Relaxed surfaces of TiCrC2 (P63/mmc)

Miller indices refer to the conventional cell with roughly a = 2.9 Å, c = 9.7 Å. A slab's termination, or an adsorbate's site, needn't be the most stable one. Unless it was free, the lattice is the bulk crystal's, which may come from another functional.

A (10-10) slab (12 C, 6 Cr and 6 Ti atoms), relaxed in r2SCAN:
24
Lattice="2.9319 0 0 0 9.7257 0 0 0 23.1636" pbc="T T F"
Cr 1.466 2.431 7.685
C 0 1.147 8.136
C 0 3.716 8.136
Ti 1.466 4.927 9.046
Ti 1.466 9.662 9.046
Cr 0 2.431 9.82
C 0 6.54 9.75
C 0 8.049 9.75
C 1.466 1.21 10.64
C 1.466 3.653 10.64
Cr 1.466 7.294 10.974
Ti 0 0 11.582
Ti 0 4.863 11.582
Cr 1.466 2.431 12.19
C 1.466 6.073 12.523
C 1.466 8.516 12.523
Cr 0 7.294 13.344
C 0 1.677 13.413
C 0 3.186 13.413
Ti 1.466 0.064 14.118
Ti 1.466 4.799 14.118
C 0 6.01 15.028
C 0 8.579 15.028
Cr 1.466 7.294 15.478

A (10-10) slab with O added as an adsorbate (24 C, 12 Cr, 1 O and 12 Ti atoms), relaxed in r2SCAN with the first 26 atoms held:
49
Lattice="5.8638 0 0 0 9.7257 0 0 0 23.1636" pbc="T T F"
Cr 1.466 2.431 6.435
Cr 4.398 2.431 6.435
C 0 1.147 6.886
C 2.932 1.147 6.886
C 0 3.716 6.886
C 2.932 3.716 6.886
Ti 1.466 4.927 7.796
Ti 4.398 4.927 7.796
Ti 1.466 9.662 7.796
Ti 4.398 9.662 7.796
C 0 6.54 8.5
C 2.932 6.54 8.5
C 0 8.049 8.5
C 2.932 8.049 8.5
Cr 0 2.431 8.57
Cr 2.932 2.431 8.57
C 1.466 1.21 9.39
C 4.398 1.21 9.39
C 1.466 3.653 9.39
C 4.398 3.653 9.39
Cr 1.466 7.294 9.724
Cr 4.398 7.294 9.724
Ti 0 0 10.332
Ti 2.932 0 10.332
Ti 0 4.863 10.332
Ti 2.932 4.863 10.332
Cr 1.468 2.431 10.942
Cr 4.396 2.431 10.942
C 1.478 6.075 11.267
C 4.386 6.075 11.267
C 1.478 8.514 11.267
C 4.386 8.514 11.267
Cr 0 7.294 12.075
Cr 2.932 7.294 12.056
C 0 1.681 12.166
C 2.932 1.676 12.175
C 0 3.182 12.166
C 2.932 3.187 12.175
Ti 1.492 0.02 12.875
Ti 4.372 0.02 12.875
Ti 1.492 4.843 12.875
Ti 4.372 4.843 12.875
C 0 6.005 13.652
C 0 8.583 13.652
C 2.932 6.19 13.808
C 2.932 8.399 13.808
Cr 1.212 7.294 14.426
Cr 4.652 7.294 14.426
O 0 7.294 15.79

A (10-10) slab with O added as an adsorbate (24 C, 12 Cr, 1 O and 12 Ti atoms), relaxed in r2SCAN with the first 26 atoms held:
49
Lattice="5.8638 0 0 0 9.7257 0 0 0 23.1636" pbc="T T F"
Cr 1.466 2.431 6.435
Cr 4.398 2.431 6.435
C 0 1.147 6.886
C 2.932 1.147 6.886
C 0 3.716 6.886
C 2.932 3.716 6.886
Ti 1.466 4.927 7.796
Ti 4.398 4.927 7.796
Ti 1.466 9.662 7.796
Ti 4.398 9.662 7.796
C 0 6.54 8.5
C 2.932 6.54 8.5
C 0 8.049 8.5
C 2.932 8.049 8.5
Cr 0 2.431 8.57
Cr 2.932 2.431 8.57
C 1.466 1.21 9.39
C 4.398 1.21 9.39
C 1.466 3.653 9.39
C 4.398 3.653 9.39
Cr 1.466 7.294 9.724
Cr 4.398 7.294 9.724
Ti 0 0 10.332
Ti 2.932 0 10.332
Ti 0 4.863 10.332
Ti 2.932 4.863 10.332
Cr 1.466 2.431 10.94
Cr 4.398 2.431 10.939
C 1.466 6.068 11.268
C 4.398 6.07 11.265
C 1.466 8.521 11.268
C 4.398 8.519 11.264
Cr 0.018 7.294 12.062
Cr 2.914 7.294 12.062
C 2.934 1.678 12.163
C 5.861 1.678 12.163
C 2.934 3.185 12.162
C 5.861 3.185 12.163
Ti 1.466 0.025 12.887
Ti 4.398 0.048 12.868
Ti 1.466 4.837 12.887
Ti 4.398 4.814 12.868
C 0 6.044 13.746
C 2.932 6.043 13.747
C 0 8.544 13.746
C 2.932 8.545 13.748
Cr 4.397 7.294 14.239
Cr 1.467 7.294 14.448
O 1.465 7.294 16.022

A (10-10) slab (24 C, 12 Cr and 12 Ti atoms), relaxed in HSE06+D4 with the first 26 atoms held:
48
Lattice="5.8638 0 0 0 9.7257 0 0 0 23.1636" pbc="T T F"
Cr 1.466 2.431 6.435
Cr 4.398 2.431 6.435
C 0 1.147 6.886
C 2.932 1.147 6.886
C 0 3.716 6.886
C 2.932 3.716 6.886
Ti 1.466 4.927 7.796
Ti 4.398 4.927 7.796
Ti 1.466 9.662 7.796
Ti 4.398 9.662 7.796
C 0 6.54 8.5
C 2.932 6.54 8.5
C 0 8.049 8.5
C 2.932 8.049 8.5
Cr 0 2.431 8.57
Cr 2.932 2.431 8.57
C 1.466 1.21 9.39
C 4.398 1.21 9.39
C 1.466 3.653 9.39
C 4.398 3.653 9.39
Cr 1.466 7.294 9.724
Cr 4.398 7.294 9.724
Ti 0 0 10.332
Ti 2.932 0 10.332
Ti 0 4.863 10.332
Ti 2.932 4.863 10.332
Cr 1.466 2.431 10.908
Cr 4.398 2.431 10.908
C 1.466 6.084 11.239
C 4.398 6.084 11.239
C 1.466 8.504 11.239
C 4.398 8.504 11.239
Cr 0 7.294 12.044
Cr 2.932 7.294 12.044
C 0 1.675 12.114
C 2.932 1.675 12.114
C 0 3.188 12.114
C 2.932 3.188 12.114
Ti 1.466 0.049 12.794
Ti 4.398 0.049 12.794
Ti 1.466 4.814 12.794
Ti 4.398 4.814 12.794
C 0 6.049 13.668
C 2.932 6.049 13.668
C 0 8.54 13.668
C 2.932 8.54 13.668
Cr 1.466 7.294 14.202
Cr 4.398 7.294 14.202

A (10-10) slab with O added as an adsorbate (24 C, 12 Cr, 1 O and 12 Ti atoms), relaxed in HSE06+D4 with the first 26 atoms held:
49
Lattice="5.8638 0 0 0 9.7257 0 0 0 23.1636" pbc="T T F"
Cr 1.466 2.431 6.435
Cr 4.398 2.431 6.435
C 0 1.147 6.886
C 2.932 1.147 6.886
C 0 3.716 6.886
C 2.932 3.716 6.886
Ti 1.466 4.927 7.796
Ti 4.398 4.927 7.796
Ti 1.466 9.662 7.796
Ti 4.398 9.662 7.796
C 0 6.54 8.5
C 2.932 6.54 8.5
C 0 8.049 8.5
C 2.932 8.049 8.5
Cr 0 2.431 8.57
Cr 2.932 2.431 8.57
C 1.466 1.21 9.39
C 4.398 1.21 9.39
C 1.466 3.653 9.39
C 4.398 3.653 9.39
Cr 1.466 7.294 9.724
Cr 4.398 7.294 9.724
Ti 0 0 10.332
Ti 2.932 0 10.332
Ti 0 4.863 10.332
Ti 2.932 4.863 10.332
Cr 1.466 2.431 10.913
Cr 4.398 2.431 10.904
C 1.466 6.064 11.235
C 4.398 6.089 11.239
C 1.466 8.524 11.235
C 4.398 8.499 11.239
Cr 0.049 7.294 12.017
Cr 2.883 7.294 12.017
C 2.933 1.678 12.12
C 5.863 1.677 12.12
C 2.933 3.186 12.119
C 5.863 3.186 12.12
Ti 1.466 0.019 12.836
Ti 4.398 0.054 12.798
Ti 1.466 4.843 12.836
Ti 4.398 4.808 12.798
C 2.934 6.052 13.667
C 5.862 6.053 13.666
C 2.934 8.536 13.667
C 5.861 8.534 13.666
Cr 4.397 7.294 14.172
Cr 1.467 7.294 14.377
O 1.465 7.294 15.928

A (10-10) slab with O added as an adsorbate (24 C, 12 Cr, 1 O and 12 Ti atoms), relaxed in HSE06+D4 with the first 26 atoms held:
49
Lattice="5.8638 0 0 0 9.7257 0 0 0 23.1636" pbc="T T F"
Cr 1.466 2.431 6.435
Cr 4.398 2.431 6.435
C 0 1.147 6.886
C 2.932 1.147 6.886
C 0 3.716 6.886
C 2.932 3.716 6.886
Ti 1.466 4.927 7.796
Ti 4.398 4.927 7.796
Ti 1.466 9.662 7.796
Ti 4.398 9.662 7.796
C 0 6.54 8.5
C 2.932 6.54 8.5
C 0 8.049 8.5
C 2.932 8.049 8.5
Cr 0 2.431 8.57
Cr 2.932 2.431 8.57
C 1.466 1.21 9.39
C 4.398 1.21 9.39
C 1.466 3.653 9.39
C 4.398 3.653 9.39
Cr 1.466 7.294 9.724
Cr 4.398 7.294 9.724
Ti 0 0 10.332
Ti 2.932 0 10.332
Ti 0 4.863 10.332
Ti 2.932 4.863 10.332
Cr 1.469 2.431 10.905
Cr 4.395 2.431 10.905
C 1.483 6.084 11.237
C 4.381 6.084 11.237
C 1.483 8.504 11.237
C 4.381 8.504 11.237
Cr 2.932 7.294 12.013
C 0 1.684 12.117
C 2.932 1.677 12.124
C 0 3.179 12.117
C 2.932 3.186 12.124
Cr 0 7.294 12.056
Ti 1.498 0.009 12.82
Ti 4.366 0.009 12.82
Ti 1.498 4.854 12.82
Ti 4.366 4.854 12.82
C 0 6.002 13.572
C 0 8.586 13.572
C 2.932 6.193 13.725
C 2.932 8.395 13.725
Cr 1.194 7.294 14.336
Cr 4.669 7.294 14.336
O 0 7.294 15.689
